Relaxed structures from a DFT study of rutile TiO2 with 1 Zr for Ti in 8 formula units; (101) film clamped to the lattice of IrO2

They can include metastable forms, forms that only their symmetry keeps from distorting, and reference structures, such as a clean host or a free molecule. Many lattices were held, and may come from another functional. Learned potentials proposed many of the starting structures, and made any amorphous part.

A crystal, started in the rutile structure (Ti7ZrO16), relaxed in PBEsol while clamped as a (101) film:
{"group": "P-1", "cell": {"a": 6.415, "b": 6.495, "c": 7.473, "alpha": 115.53, "beta": 113.38, "gamma": 92.28}, "sites": [["O", "2i", 0.0098, 0.1953, 0.5016], ["O", "2i", 0.0727, 0.3878, 0.2529], ["O", "2i", 0.1649, 0.8558, 0.232], ["O", "2i", 0.2385, 0.0526, 0.0005], ["O", "2i", 0.2616, 0.4454, 0.0031], ["O", "2i", 0.3178, 0.6327, 0.7437], ["O", "2i", 0.435, 0.1253, 0.7722], ["O", "2i", 0.4855, 0.3119, 0.4987], ["Ti", "1g", 0, 0.5, 0.5], ["Ti", "2i", 0.1249, 0.1095, 0.7527], ["Ti", "2i", 0.2463, 0.7259, 0.9905], ["Ti", "2i", 0.3727, 0.3626, 0.2477], ["Zr", "1f", 0.5, 0, 0.5]]}

A crystal, started in the rutile structure (Ti7ZrO16), relaxed in r2SCAN+rVV10 while clamped as a (101) film:
{"group": "P-1", "cell": {"a": 6.417, "b": 6.486, "c": 7.49, "alpha": 115.41, "beta": 113.47, "gamma": 92.19}, "sites": [["O", "2i", 0.0096, 0.1949, 0.501], ["O", "2i", 0.0726, 0.3879, 0.253], ["O", "2i", 0.1646, 0.8556, 0.2319], ["O", "2i", 0.2389, 0.0529, 0.0008], ["O", "2i", 0.2617, 0.4462, 0.0032], ["O", "2i", 0.318, 0.6328, 0.7442], ["O", "2i", 0.4346, 0.125, 0.7718], ["O", "2i", 0.4855, 0.3122, 0.4985], ["Ti", "1g", 0, 0.5, 0.5], ["Ti", "2i", 0.1254, 0.1125, 0.7531], ["Ti", "2i", 0.2462, 0.7298, 0.9906], ["Ti", "2i", 0.3729, 0.3651, 0.2476], ["Zr", "1f", 0.5, 0, 0.5]]}

A crystal, started in the rutile structure (Ti7ZrO16), relaxed in LDA while clamped as a (101) film:
{"group": "P-1", "cell": {"a": 6.38, "b": 6.433, "c": 7.418, "alpha": 115.4, "beta": 113.57, "gamma": 92.27}, "sites": [["O", "2i", 0.0115, 0.1958, 0.5023], ["O", "2i", 0.0732, 0.3888, 0.2532], ["O", "2i", 0.1641, 0.8544, 0.2313], ["O", "2i", 0.2376, 0.0522, 0.0003], ["O", "2i", 0.2626, 0.4464, 0.0029], ["O", "2i", 0.3182, 0.6343, 0.7436], ["O", "2i", 0.4347, 0.1236, 0.7724], ["O", "2i", 0.4839, 0.3123, 0.4989], ["Ti", "1g", 0, 0.5, 0.5], ["Ti", "2i", 0.1253, 0.1156, 0.7524], ["Ti", "2i", 0.2458, 0.7335, 0.9901], ["Ti", "2i", 0.3728, 0.3667, 0.247], ["Zr", "1f", 0.5, 0, 0.5]]}
